Relaxed crystal structures

Co3(BO3)(PO4) (Cm), relaxed in r2SCAN+U:
{"group": "Cm", "cell": {"a": 9.823, "b": 12.694, "c": 4.899, "beta": 119.7}, "sites": [["Co", "4b", 0, 0.1106, 0], ["Co", "4b", 0.0176, 0.3578, 0.0544], ["Co", "4b", 0.1921, 0.2457, 0.693], ["B", "4b", 0.3593, 0.2829, 0.3561], ["P", "2a", 0.1898, 0, 0.693], ["P", "2a", 0.6527, 0, 0.7145], ["O", "2a", 0.044, 0, 0.7344], ["O", "2a", 0.1403, 0, 0.3417], ["O", "2a", 0.5669, 0, 0.9072], ["O", "2a", 0.8315, 0, 0.9358], ["O", "4b", 0.1061, 0.4002, 0.5111], ["O", "4b", 0.209, 0.2797, 0.1096], ["O", "4b", 0.2864, 0.0997, 0.8502], ["O", "4b", 0.3888, 0.2781, 0.6622], ["O", "4b", 0.4845, 0.2858, 0.3001]]}
